Relaxed surfaces of K2CuV2O7 (P-421m)

Miller indices refer to the conventional cell with roughly a = 8.6 Å, c = 5.3 Å. A slab's termination, or an adsorbate's site, needn't be the most stable one. Unless it was free, the lattice is the bulk crystal's, which may come from another functional.

A (001) slab (4 Cu, 8 K, 28 O and 8 V atoms), relaxed in r2SCAN+rVV10:
48
Lattice="8.6115 0 0 0 8.6115 0 0 0 25.9718" pbc="T T F"
K 5.702 1.396 8.105
K 2.91 7.215 8.105
O 3.145 1.161 8.783
O 5.467 7.451 8.783
O 7.785 1.566 9.709
O 5.871 3.479 9.709
O 0 4.306 9.656
O 2.74 5.132 9.709
O 0.827 7.046 9.709
V 7.436 3.13 10.304
V 1.176 5.482 10.304
Cu 0 0 10.382
V 3.094 1.212 10.435
Cu 4.306 4.306 10.382
V 5.518 7.399 10.435
O 4.306 0 11.021
O 1.575 0.789 11.073
O 3.517 2.73 11.073
O 5.095 5.881 11.073
O 7.036 7.822 11.073
O 7.466 3.161 11.949
O 1.145 5.451 11.949
K 5.713 1.407 12.991
K 1.407 2.899 12.982
K 7.205 5.713 12.982
K 2.899 7.204 12.991
O 3.16 1.145 14.023
O 5.451 7.466 14.023
O 7.823 1.576 14.899
O 5.881 3.517 14.899
O 2.73 5.095 14.899
O 0.789 7.036 14.899
O 0 4.306 14.951
V 7.399 3.094 15.538
V 1.212 5.518 15.538
Cu 0 0 15.59
Cu 4.306 4.306 15.59
V 3.13 1.176 15.668
V 5.482 7.436 15.668
O 4.306 0 16.316
O 1.566 0.827 16.263
O 3.479 2.74 16.263
O 5.132 5.871 16.263
O 7.046 7.785 16.263
O 7.451 3.145 17.189
O 1.161 5.467 17.189
K 1.396 2.909 17.868
K 7.215 5.702 17.868

A (201) slab (8 Cu, 16 K, 56 O and 16 V atoms), relaxed in r2SCAN+rVV10:
96
Lattice="8.6115 0 0 0 13.5714 0 0 0 30.6789" pbc="T T F"
O 3.121 9.709 8.122
O 1.633 0.951 8.52
O 0.836 3.545 8.933
O 1.559 7.808 9.435
K 1.632 12.032 9.418
V 2.984 8.847 9.485
V 1.409 2.15 9.597
K 2.776 5.258 9.708
O 4.402 7.697 9.773
Cu 0.101 7.493 10.409
O 7.546 12.696 10.433
O 2.896 2.559 10.485
O 7.024 6.821 10.491
O 2.935 9.948 10.731
Cu 4.266 1.445 10.811
K 7.339 4.067 10.764
K 5.527 10.956 10.839
O 0.195 1.637 10.874
O 3.59 13.274 11.014
V 5.464 7.225 11.109
O 6.03 1.367 11.228
V 7.529 0.496 11.327
O 1.104 5.058 11.819
O 4.843 5.801 11.842
O 0.57 7.757 12.21
O 5.545 8.473 12.181
O 1.561 12.2 12.615
V 3.12 12.848 12.624
V 1.115 6.284 12.913
O 7.766 0.124 12.979
K 1.382 2.525 13.155
K 2.952 9.197 13.216
O 4.287 11.594 13.19
O 7.418 3.468 13.484
O 3.203 0.577 13.629
Cu 4.204 5.401 13.589
O 2.672 6.531 13.552
Cu 8.595 12.144 13.669
O 7.031 11.091 13.828
K 5.768 1.468 14.203
O 0.003 5.895 14.268
K 7.183 8.314 14.308
O 3.339 3.971 14.498
V 5.49 11.333 14.513
V 7.346 4.658 14.617
O 5.826 5.429 14.605
O 1.154 8.953 15.167
O 5.077 9.899 15.335
O 0.771 11.69 15.344
O 5.46 12.637 15.512
O 1.521 2.589 16.073
V 3.041 3.36 16.062
O 7.645 4.047 16.181
V 1.184 10.256 16.166
O 4.309 2.123 16.411
K 2.877 13.276 16.37
K 1.462 6.549 16.476
O 2.725 10.498 16.851
O 7.509 7.441 17.049
Cu 4.289 9.445 17.009
O 6.978 1.487 17.127
Cu 8.51 2.617 17.09
O 3.112 4.55 17.195
K 5.688 5.493 17.524
O 8.593 9.996 17.489
K 7.258 12.392 17.463
O 3.46 7.894 17.7
V 5.421 1.734 17.766
V 7.426 8.742 18.055
O 5.867 9.389 18.064
O 4.875 0.261 18.469
O 1.239 13.117 18.498
O 0.537 2.217 18.837
O 5.409 2.96 18.86
V 3.223 7.522 19.352
O 1.725 6.65 19.451
V 1.158 0.792 19.569
O 7.896 8.315 19.665
O 4.501 6.381 19.805
K 1.222 10.633 19.84
K 3.033 3.951 19.914
Cu 8.571 6.573 19.868
O 7.241 11.641 19.948
O 2.719 1.197 20.188
O 7.201 5.459 20.194
O 3.24 8.893 20.246
Cu 4.406 0.524 20.27
O 0.096 0.321 20.906
K 7.082 2.76 20.971
V 5.714 5.868 21.082
O 5.865 0.209 21.244
V 7.29 12.742 21.194
K 5.938 9.557 21.261
O 5.142 4.473 21.746
O 5.939 7.067 22.159
O 7.427 11.881 22.557

A (101) slab (12 Cu, 24 K, 84 O and 24 V atoms), relaxed in r2SCAN+rVV10:
144
Lattice="8.6115 0 0 0 20.1658 0 0 0 30.8258" pbc="T T F"
O 3.506 7.971 8.739
O 3.506 18.054 8.739
O 1.392 6.173 8.948
O 1.393 16.256 8.948
K 7.108 1.709 9.186
K 7.108 11.792 9.186
O 4.264 5.271 9.332
O 4.264 15.354 9.332
O 7.031 4.419 9.404
O 7.031 14.502 9.404
V 3.008 6.605 9.485
V 3.009 16.688 9.485
Cu 0.093 5.144 9.618
Cu 0.093 15.227 9.618
O 1.017 1.908 10.041
O 1.017 11.991 10.041
V 5.526 4.48 10.27
V 5.526 14.563 10.27
O 5.141 2.843 10.607
K 1.581 9.334 10.576
O 5.141 12.926 10.607
K 1.581 19.417 10.576
O 2.927 7.015 11.091
O 2.927 17.097 11.091
O 0.69 4.417 11.239
O 0.689 14.499 11.239
K 5.481 8.022 11.291
O 7.348 10.016 11.283
K 5.481 18.105 11.291
O 7.348 20.099 11.283
V 1.161 2.777 11.425
V 1.161 12.86 11.426
O 5.698 5.318 11.678
O 5.698 15.401 11.678
Cu 4.36 1.767 11.955
Cu 4.36 11.85 11.955
O 2.719 2.7 12.106
O 2.719 12.783 12.106
O 3.692 0.001 12.241
O 3.692 10.083 12.241
O 0.045 2.046 12.643
O 0.045 12.128 12.643
V 7.385 0.776 12.714
V 7.385 10.858 12.714
K 3.173 5.271 12.936
K 3.173 15.354 12.936
O 5.917 1.573 13.027
O 5.917 11.656 13.027
O 1.546 8.736 13.321
O 1.546 18.819 13.321
K 7.298 4.339 13.571
V 3.166 9.17 13.595
K 7.298 14.422 13.571
V 3.166 19.253 13.595
O 4.26 7.736 13.749
O 4.26 17.819 13.749
O 7.054 7.128 14.097
O 7.696 9.86 14.054
O 7.054 17.211 14.097
O 7.696 19.943 14.054
Cu 8.604 8.204 14.257
Cu 8.604 18.287 14.257
O 1.218 4.679 14.601
O 1.218 14.762 14.601
V 5.528 7.095 14.86
V 5.528 17.178 14.86
K 1.425 1.893 15.032
O 3.274 10.043 14.983
K 1.425 11.975 15.032
O 3.274 20.126 14.983
O 5.155 5.456 15.172
O 5.155 15.539 15.172
O 0.849 7.235 15.653
O 0.849 17.317 15.653
K 5.731 0.715 15.793
O 7.58 2.647 15.843
K 5.731 10.798 15.793
O 7.58 12.73 15.843
V 1.222 5.596 15.965
V 1.222 15.679 15.965
O 5.524 8.011 16.225
O 5.524 18.094 16.225
Cu 4.298 4.486 16.569
Cu 4.298 14.569 16.569
O 2.748 5.562 16.728
O 2.748 15.645 16.728
O 3.39 2.831 16.772
O 3.391 12.914 16.772
O 8.565 4.955 17.076
O 8.566 15.037 17.076
V 7.471 3.52 17.231
V 7.471 13.603 17.231
K 2.992 8.351 17.255
K 2.992 18.434 17.254
O 5.851 3.955 17.505
O 5.852 14.037 17.505
O 1.611 1.035 17.798
O 1.611 11.118 17.798
K 7.479 7.419 17.89
K 7.479 17.502 17.89
V 3.079 1.832 18.112
V 3.079 11.915 18.112
O 4.351 0.562 18.183
O 4.351 10.645 18.183
O 7.997 2.607 18.585
O 7.998 12.69 18.585
O 7.025 9.991 18.72
O 7.025 20.074 18.72
Cu 0.054 0.841 18.871
Cu 0.054 10.924 18.871
O 1.392 7.372 19.147
O 1.392 17.455 19.147
V 5.466 9.914 19.4
V 5.466 19.997 19.4
O 3.042 2.675 19.543
K 1.175 4.669 19.535
O 3.042 12.758 19.543
K 1.175 14.752 19.535
O 4.995 8.274 19.587
O 4.995 18.357 19.587
O 7.232 5.676 19.735
O 7.233 15.759 19.735
K 5.886 3.357 20.25
O 0.835 9.848 20.219
O 0.835 19.931 20.219
K 5.887 13.44 20.25
V 1.221 8.21 20.556
V 1.221 18.293 20.556
O 5.323 0.7 20.784
O 5.323 10.783 20.785
Cu 4.399 7.546 21.208
Cu 4.399 17.629 21.208
V 7.314 6.085 21.341
V 7.314 16.168 21.341
O 2.725 8.272 21.422
O 2.725 18.355 21.421
O 8.569 7.42 21.494
O 8.57 17.502 21.494
K 2.803 0.898 21.639
K 2.803 10.981 21.639
O 5.698 6.518 21.878
O 5.698 16.601 21.877
O 7.812 4.72 22.087
O 7.812 14.802 22.087
